Relaxed point defects in AuCN (P6mm)

Each is one defect in a periodic cell, named by the atoms that it adds and removes. Nearby atoms may have rearranged, and its site needn't be the most stable one. Unless it was free, the lattice is the bulk crystal's, which may come from another functional.

One interstitial H atom (Au18C18HN18, charge +1), loosely relaxed in r2SCAN+rVV10:
55
Lattice="-4.9879 -8.6393 0 -9.9758 0 0 0 0 -10.1463" pbc="T T T"
H -1.456 -1.015 -10.105
C -14.931 -8.599 -8.22
C -11.621 -8.617 -8.232
C -6.654 -5.765 -8.235
C -13.279 -5.739 -8.232
C -9.949 -5.736 -8.231
C -8.322 -2.866 -8.228
C -5.027 -2.892 -8.234
C -1.695 -2.894 -8.214
C -3.343 -0.01 -8.221
N -14.946 -8.623 -7.062
N -11.627 -8.628 -7.071
N -13.286 -5.751 -7.072
N -6.647 -5.776 -7.074
N -9.958 -5.75 -7.07
N -8.324 -2.868 -7.066
N -5.005 -2.891 -7.073
N -1.671 -2.885 -7.056
N -3.329 -0.01 -7.062
Au -11.626 -8.622 -5.087
Au -8.32 -8.633 -5.076
Au -4.981 -8.624 -5.077
Au -13.294 -5.751 -5.087
Au -6.655 -5.758 -5.09
Au -9.963 -5.75 -5.086
Au -8.33 -2.859 -5.082
Au -5.015 -2.883 -5.09
Au -1.675 -2.884 -5.071
C -14.947 -8.617 -3.152
C -11.626 -8.623 -3.158
C -6.652 -5.766 -3.16
C -13.288 -5.748 -3.159
C -9.957 -5.744 -3.158
C -8.321 -2.868 -3.154
C -5.015 -2.889 -3.161
C -3.33 -0.01 -3.155
C -1.679 -2.881 -3.147
N -14.929 -8.607 -1.991
N -11.616 -8.623 -1.996
N -6.649 -5.771 -1.998
N -13.274 -5.748 -1.997
N -9.943 -5.743 -1.996
N -8.318 -2.873 -1.992
N -5.024 -2.901 -2
N -1.696 -2.896 -1.986
N -3.33 -0.023 -1.994
Au -14.929 -8.59 -0.011
Au -11.612 -8.614 -0.016
Au -6.661 -5.75 -0.018
Au -13.266 -5.737 -0.019
Au -9.94 -5.727 -0.015
Au -8.317 -2.864 -0.011
Au -5.045 -2.9 -0.018
Au -1.714 -2.878 -0.007
Au -3.332 -0.046 -0.011

One interstitial H atom (Au18C18HN18, charge -1), loosely relaxed in r2SCAN+rVV10:
55
Lattice="-4.9879 -8.6393 0 -9.9758 0 0 0 0 -10.1463" pbc="T T T"
Au -8.256 -8.626 -10.132
Au -9.998 -5.77 -10.136
Au -4.955 -2.875 -10.127
Au -6.698 -5.675 -9.998
C -8.306 -2.885 -8.38
C -8.287 -8.62 -8.206
C -5.145 -8.368 -8.196
H -5.732 -7.402 -8.226
C -10.002 -5.771 -8.209
C -3.345 -5.777 -8.22
C -11.624 -2.877 -8.244
C -4.958 -2.869 -8.2
C -6.651 -0.017 -8.239
C -6.691 -5.687 -8.06
N -8.31 -2.875 -7.219
N -13.299 -5.775 -7.059
N -11.627 -2.895 -7.083
N -9.826 -0.241 -7.111
N -6.635 -0.021 -7.078
N -8.3 -8.634 -7.045
N -9.992 -5.782 -7.048
N -4.956 -2.882 -7.039
N -6.725 -5.626 -6.895
Au -4.982 -8.629 -5.167
Au -8.308 -2.869 -5.233
Au -8.266 -8.628 -5.059
Au -13.32 -5.796 -5.073
Au -9.986 -5.767 -5.063
Au -11.614 -2.871 -5.1
Au -4.965 -2.885 -5.055
Au -6.656 -0.018 -5.096
Au -6.639 -5.78 -4.924
C -8.302 -2.892 -3.306
C -11.623 -2.882 -3.171
C -9.95 -0.036 -3.223
C -6.648 -0.018 -3.167
C -8.276 -8.635 -3.13
C -13.312 -5.793 -3.144
C -9.981 -5.773 -3.135
C -4.966 -2.883 -3.126
C -6.628 -5.793 -2.998
N -8.298 -2.895 -2.144
N -9.913 -0.097 -2.061
N -13.316 -5.803 -1.983
N -9.981 -5.786 -1.974
N -11.627 -2.897 -2.01
N -4.957 -2.889 -1.965
N -6.632 -0.025 -2.006
N -3.279 0 -1.969
N -6.648 -5.757 -1.836
Au -8.314 -2.859 -0.159
Au -3.354 -5.806 -0.001
Au -11.602 -2.856 -0.025
Au -9.895 -0.111 -0.004
Au -6.678 -0.023 -0.021

One interstitial H atom (Au18C18HN18, atomic moments summing to 0.6 μB), relaxed in r2SCAN+rVV10:
55
Lattice="-4.9879 -8.6393 0 -9.9758 0 0 0 0 -10.1463" pbc="T T T"
C -14.888 -8.609 -8.219
C -8.343 -8.566 -8.235
C -10.028 -5.784 -8.225
C -6.661 -5.746 -8.23
C -3.361 -5.746 -8.221
C -11.576 -2.933 -8.225
C -8.287 -2.888 -8.225
C -4.957 -2.861 -8.228
C -6.654 -0.015 -8.228
N -14.94 -8.631 -7.06
N -8.313 -8.611 -7.075
N -10.013 -5.77 -7.063
N -6.657 -5.759 -7.069
N -3.341 -5.752 -7.06
N -11.607 -2.871 -7.066
N -8.292 -2.888 -7.064
N -4.949 -2.861 -7.067
N -6.655 -0.012 -7.067
Au -8.285 -8.629 -5.095
Au -10.005 -5.77 -5.081
Au -6.656 -5.756 -5.085
Au -3.341 -5.75 -5.078
Au -11.612 -2.859 -5.085
Au -8.295 -2.885 -5.08
Au -4.959 -2.855 -5.083
Au -9.97 -0.001 -5.081
Au -6.656 -0.001 -5.084
C -14.933 -8.624 -3.156
C -8.305 -8.61 -3.17
C -10.013 -5.78 -3.152
C -6.66 -5.752 -3.157
C -11.598 -2.89 -3.159
C -8.295 -2.885 -3.151
C -4.956 -2.861 -3.154
C -6.65 -0.009 -3.156
C -3.349 -5.751 -3.149
N -14.886 -8.611 -1.996
N -8.354 -8.565 -2.01
N -10.032 -5.786 -1.991
N -6.658 -5.752 -1.995
N -3.358 -5.748 -1.988
N -11.568 -2.927 -1.999
N -8.282 -2.892 -1.99
N -4.958 -2.867 -1.993
N -6.656 -0.022 -1.995
Au -14.915 -8.618 -0.006
Au -8.309 -8.574 -0.023
Au -10.037 -5.793 -0.007
Au -6.663 -5.738 -0.013
Au -3.362 -5.737 -0.004
Au -11.56 -2.894 -0.011
Au -8.278 -2.897 -0.007
Au -4.965 -2.86 -0.01
H -1.781 -0.973 -0.008
Au -6.649 -0.015 -0.011

One interstitial H atom (Au18C18HN18, charge +1), relaxed in HSE06:
55
Lattice="-4.9879 -8.6393 0 -9.9758 0 0 0 0 -10.1463" pbc="T T T"
H -0.854 -1.434 -10.09
C -11.643 -8.608 -8.224
C -8.351 -8.625 -8.226
C -4.982 -8.579 -8.208
C -6.673 -5.758 -8.234
C -9.977 -5.73 -8.233
C -3.34 -5.742 -8.226
C -8.293 -2.859 -8.228
C -5.007 -2.872 -8.231
C -1.694 -2.92 -8.207
N -11.646 -8.619 -7.071
N -8.321 -8.636 -7.072
N -4.992 -8.622 -7.058
N -6.66 -5.758 -7.08
N -3.339 -5.751 -7.073
N -9.98 -5.74 -7.079
N -8.316 -2.859 -7.074
N -4.995 -2.874 -7.077
N -1.673 -2.881 -7.057
Au -11.642 -8.616 -5.086
Au -8.321 -8.63 -5.088
Au -4.995 -8.624 -5.071
Au -6.666 -5.753 -5.095
Au -3.343 -5.752 -5.086
Au -9.98 -5.742 -5.094
Au -8.321 -2.856 -5.09
Au -5.004 -2.868 -5.092
Au -1.674 -2.864 -5.069
C -8.331 -8.63 -3.152
C -6.668 -5.751 -3.158
C -9.98 -5.737 -3.158
C -3.342 -5.745 -3.151
C -8.312 -2.856 -3.156
C -5.005 -2.869 -3.156
C -11.644 -8.614 -3.149
C -4.991 -8.612 -3.138
C -1.681 -2.883 -3.136
N -11.64 -8.613 -1.995
N -8.342 -8.637 -1.997
N -4.977 -8.587 -1.984
N -6.669 -5.764 -2.004
N -9.975 -5.735 -2.003
N -3.337 -5.747 -1.997
N -8.295 -2.86 -2.001
N -5.003 -2.878 -2.001
N -1.695 -2.923 -1.982
Au -11.631 -8.605 -0.015
Au -8.388 -8.613 -0.017
Au -4.969 -8.555 -0.007
Au -6.687 -5.76 -0.024
Au -9.963 -5.728 -0.023
Au -3.343 -5.748 -0.018
Au -8.259 -2.871 -0.02
Au -5.022 -2.875 -0.021
Au -1.712 -2.947 -0.004

One interstitial H atom (Au18C18HN18, atomic moments summing to 0.6 μB), relaxed in HSE06:
55
Lattice="-4.9879 -8.6393 0 -9.9758 0 0 0 0 -10.1463" pbc="T T T"
C -14.893 -8.607 -8.215
C -8.351 -8.559 -8.231
C -10.018 -5.778 -8.221
C -6.659 -5.746 -8.226
C -3.355 -5.745 -8.218
C -11.577 -2.939 -8.222
C -8.292 -2.887 -8.221
C -4.962 -2.862 -8.223
C -6.653 -0.012 -8.223
N -14.942 -8.631 -7.062
N -8.316 -8.608 -7.078
N -10.003 -5.767 -7.067
N -6.654 -5.758 -7.071
N -3.337 -5.752 -7.064
N -11.607 -2.878 -7.069
N -8.295 -2.887 -7.067
N -4.955 -2.865 -7.069
N -6.653 -0.01 -7.069
Au -8.294 -8.626 -5.097
Au -4.989 -8.631 -5.08
Au -9.995 -5.767 -5.082
Au -6.657 -5.755 -5.087
Au -3.335 -5.748 -5.079
Au -11.615 -2.864 -5.087
Au -8.3 -2.885 -5.082
Au -4.953 -2.856 -5.084
Au -6.653 -0.003 -5.085
C -8.31 -8.608 -3.165
C -6.658 -5.751 -3.152
C -11.604 -2.891 -3.156
C -6.648 -0.006 -3.151
C -14.938 -8.626 -3.149
C -10.005 -5.774 -3.148
C -3.342 -5.749 -3.145
C -8.299 -2.884 -3.148
C -4.961 -2.864 -3.15
N -14.892 -8.613 -1.995
N -8.358 -8.563 -2.012
N -10.021 -5.78 -1.993
N -6.656 -5.752 -1.998
N -3.35 -5.747 -1.991
N -11.574 -2.932 -2.002
N -8.286 -2.892 -1.994
N -4.961 -2.869 -1.995
N -6.652 -0.018 -1.997
Au -14.911 -8.631 -0.009
Au -8.307 -8.578 -0.024
Au -10.03 -5.787 -0.009
Au -6.657 -5.742 -0.014
Au -3.355 -5.739 -0.007
Au -11.564 -2.897 -0.014
Au -8.281 -2.896 -0.01
Au -4.974 -2.866 -0.012
H -1.788 -0.986 -0.007
Au -6.651 -0.01 -0.013

One interstitial H atom (Au18C18HN18, charge -1), loosely relaxed in HSE06:
55
Lattice="-4.9879 -8.6393 0 -9.9758 0 0 0 0 -10.1463" pbc="T T T"
Au -8.259 -8.629 -10.135
Au -9.998 -5.771 -10.139
Au -4.956 -2.872 -10.13
Au -9.896 -0.114 -10.143
Au -6.695 -5.678 -10
C -8.308 -2.881 -8.384
C -8.286 -8.622 -8.202
C -5.142 -8.378 -8.184
H -5.726 -7.415 -8.212
C -10 -5.771 -8.204
C -3.346 -5.779 -8.215
C -11.622 -2.877 -8.237
C -4.957 -2.866 -8.196
C -6.65 -0.018 -8.234
C -6.689 -5.689 -8.058
N -8.31 -2.876 -7.23
N -13.302 -5.775 -7.061
N -9.992 -5.78 -7.05
N -11.627 -2.896 -7.083
N -9.82 -0.254 -7.107
N -6.632 -0.022 -7.08
N -8.299 -8.634 -7.048
N -4.955 -2.878 -7.042
N -6.718 -5.637 -6.9
Au -14.957 -8.632 -5.165
Au -8.314 -2.864 -5.244
Au -8.263 -8.628 -5.062
Au -13.321 -5.798 -5.075
Au -9.987 -5.768 -5.066
Au -11.611 -2.869 -5.1
Au -4.964 -2.881 -5.057
Au -6.661 -0.019 -5.097
Au -6.636 -5.78 -4.927
C -8.306 -2.885 -3.312
C -11.622 -2.881 -3.165
C -9.952 -0.034 -3.212
C -6.649 -0.017 -3.162
C -8.277 -8.635 -3.128
C -13.312 -5.792 -3.141
C -9.983 -5.771 -3.132
C -4.966 -2.88 -3.124
C -6.631 -5.787 -2.993
N -8.302 -2.89 -2.157
N -9.915 -0.094 -2.057
N -13.315 -5.801 -1.986
N -9.982 -5.783 -1.977
N -11.625 -2.895 -2.011
N -4.957 -2.886 -1.969
N -6.634 -0.024 -2.008
N -3.281 0.001 -1.973
N -6.65 -5.753 -1.839
Au -8.319 -2.855 -0.167
Au -3.354 -5.806 -0.001
Au -11.603 -2.856 -0.024
Au -6.678 -0.023 -0.022
